Relaxed structures: P6/mmm LaGa2(10-12) on Fm-3m TiN(100)

1 cell of LaGa2(10-12) on 4 of TiN(100), with [1-210] along [001]; the film is strained by −1.2% and −2.2% in the plane and +1.4% along its normal. The learned potential PET-MAD placed the film on the substrate, for up to three pairs of terminations. DFT then relaxed up to 6 Å on each side of the interface, with the rest of the substrate held and the rest of the film rigid, and the same atoms of each slab alone.

The interface (14 Ga, 7 La, 24 N and 24 Ti atoms), relaxed in r2SCAN+rVV10:
69
Lattice="2.9929 2.9929 0 -5.9858 5.9858 0 0 0 38.4" pbc="T T F"
N -2.991 2.992 6.886
N 0.001 2.993 6.886
N -5.984 5.985 6.886
N -2.991 5.985 6.886
Ti -1.496 4.487 7.069
Ti 1.497 4.487 7.069
Ti -4.489 7.48 7.069
Ti -1.496 7.48 7.069
N -1.497 4.488 9.049
N 1.496 4.488 9.049
N -4.49 7.481 9.049
N -1.497 7.481 9.049
Ti -0.002 2.991 9.069
Ti 2.991 2.991 9.069
Ti -2.995 5.984 9.069
Ti -0.002 5.984 9.069
Ti 1.494 1.496 11.15
Ti -1.499 4.489 11.15
Ti 1.494 4.489 11.15
Ti -1.499 7.482 11.15
N -0.001 2.992 11.179
N 2.992 2.992 11.179
N -2.993 5.984 11.179
N 0 5.985 11.179
N -1.5 4.49 13.249
N 1.493 1.498 13.253
Ti 0.015 2.976 13.299
N 1.495 4.488 13.266
Ti -3.012 6.003 13.296
Ti -0.01 5.993 13.291
N -1.502 7.485 13.256
Ti -2.989 8.972 13.305
Ti 1.485 1.505 15.364
N 0.002 2.988 15.425
N 2.989 2.994 15.445
Ti -1.489 4.479 15.354
Ti 1.498 4.485 15.404
N -2.998 5.988 15.413
N 0.003 5.981 15.374
Ti -1.498 7.481 15.367
N -1.523 4.514 17.398
Ti -3.048 6.038 17.425
Ti -0.004 5.987 17.381
Ti 0.034 2.956 17.455
N -4.489 7.479 17.541
Ti -2.984 8.967 17.527
N 1.492 4.491 17.624
N -1.49 7.473 17.558
Ga -1.489 4.479 19.416
Ga -1 6.983 19.763
La 1.329 4.653 20.323
Ga -2.566 8.548 20.743
Ga 1.329 1.661 21.74
La -2.506 5.495 22.219
Ga -0.208 3.197 22.877
Ga 0.523 5.459 23.455
La 2.804 3.176 24.115
Ga -0.919 6.902 24.789
Ga -3.148 6.139 25.435
La -0.888 3.879 26.081
Ga 1.357 1.623 26.712
Ga 2.138 3.834 27.395
La -1.593 7.576 27.907
Ga 0.647 5.326 28.646
Ga -1.608 4.589 29.326
La 0.659 2.325 29.884
Ga -3.086 6.068 30.758
Ga -2.502 8.478 30.959
La -0.134 6.106 31.536

The strained slab of P6/mmm LaGa2(10-12) alone (14 Ga and 7 La atoms), relaxed in r2SCAN+rVV10:
21
Lattice="2.9929 2.9929 0 -5.9858 5.9858 0 0 0 25.6" pbc="T T F"
Ga -1.531 4.515 6.616
Ga -0.86 6.837 7.194
La 1.333 4.644 7.444
Ga -2.448 8.425 8.272
Ga 1.283 1.702 8.944
La -2.521 5.506 9.527
Ga -0.276 3.261 9.992
Ga 0.553 5.425 10.82
La 2.758 3.219 11.394
Ga -0.948 6.928 12.057
Ga -3.178 6.165 12.703
La -0.918 3.905 13.348
Ga 1.328 1.648 13.98
Ga 2.109 3.86 14.663
La -1.622 7.602 15.175
Ga 0.618 5.352 15.914
Ga -1.637 4.614 16.594
La 0.63 2.35 17.152
Ga -3.116 6.093 18.025
Ga -2.531 8.504 18.227
La -0.163 6.131 18.803

The interface (14 Ga, 7 La, 24 N and 24 Ti atoms), relaxed in r2SCAN+rVV10:
69
Lattice="2.9929 2.9929 0 -5.9858 5.9858 0 0 0 38.4" pbc="T T F"
N -2.991 2.992 6.852
N 0.001 2.993 6.852
N -5.984 5.985 6.852
N -2.991 5.985 6.852
Ti -1.496 4.487 7.035
Ti 1.497 4.487 7.035
Ti -4.489 7.48 7.035
Ti -1.496 7.48 7.035
Ti -0.002 2.991 9.036
Ti 2.991 2.991 9.036
N -1.497 4.488 9.015
N 1.496 4.488 9.015
Ti -2.995 5.984 9.036
Ti -0.002 5.984 9.036
N -4.49 7.481 9.015
N -1.497 7.481 9.015
Ti 1.494 1.496 11.116
N -0.001 2.992 11.145
N 2.992 2.992 11.145
Ti -1.499 4.489 11.116
Ti 1.494 4.489 11.116
N -2.993 5.984 11.145
N 0 5.985 11.145
Ti -1.499 7.482 11.116
N 1.488 1.503 13.221
N -1.493 4.484 13.223
N 1.49 4.493 13.229
N -1.498 7.481 13.212
Ti -0.013 3.003 13.266
Ti -2.985 5.975 13.259
Ti -0.015 5.998 13.27
Ti -2.986 8.969 13.27
Ti -1.464 4.454 15.334
N -2.99 5.98 15.321
Ti -1.523 7.506 15.324
Ti 1.465 1.525 15.358
N -0.005 2.995 15.403
N 2.986 2.997 15.374
Ti 1.501 4.481 15.363
N -0.004 5.987 15.393
Ti -2.921 5.911 17.266
Ti 2.962 3.019 17.373
Ti -0.047 3.036 17.516
N -1.504 4.494 17.486
N 1.491 4.49 17.532
Ti -0.015 5.997 17.478
N -4.487 7.476 17.503
N -1.524 7.507 17.517
La -3.829 6.81 19.811
Ga -1.321 4.302 19.9
Ga -0.571 6.544 20.762
La 1.619 4.354 21.082
Ga -2.098 8.07 22.085
Ga -4.386 7.365 22.697
La -2.092 5.07 23.259
Ga 0.125 2.854 23.852
Ga 0.924 5.048 24.539
La -2.805 8.776 25.216
Ga -0.546 6.516 25.861
Ga -2.775 5.753 26.507
La -0.48 3.465 27.086
Ga -4.279 7.249 27.785
Ga 2.547 3.417 28.659
La -1.214 7.185 28.947
Ga 0.93 5.032 29.556
Ga -1.334 4.305 30.172
La 0.878 2.093 31.022
Ga -2.935 5.904 31.213
Ga -2.253 8.214 31.777

The strained slab of P6/mmm LaGa2(10-12) alone (14 Ga and 7 La atoms), relaxed in r2SCAN+rVV10:
21
Lattice="2.9929 2.9929 0 -5.9858 5.9858 0 0 0 25.6" pbc="T T F"
La -3.759 6.726 6.677
Ga -1.365 4.331 7.242
Ga -0.775 6.735 7.492
La 1.481 4.48 8.392
Ga -2.219 8.18 8.982
Ga -4.48 7.447 9.637
La -2.227 5.197 10.33
Ga 0.032 2.936 10.91
Ga 0.8 5.16 11.558
La -2.909 8.87 12.252
Ga -0.649 6.61 12.897
Ga -2.879 5.846 13.543
La -0.583 3.558 14.122
Ga -4.382 7.343 14.821
Ga 2.443 3.511 15.694
La -1.317 7.279 15.982
Ga 0.827 5.126 16.592
Ga -1.438 4.399 17.208
La 0.774 2.186 18.058
Ga -3.038 5.997 18.249
Ga -2.356 8.308 18.813
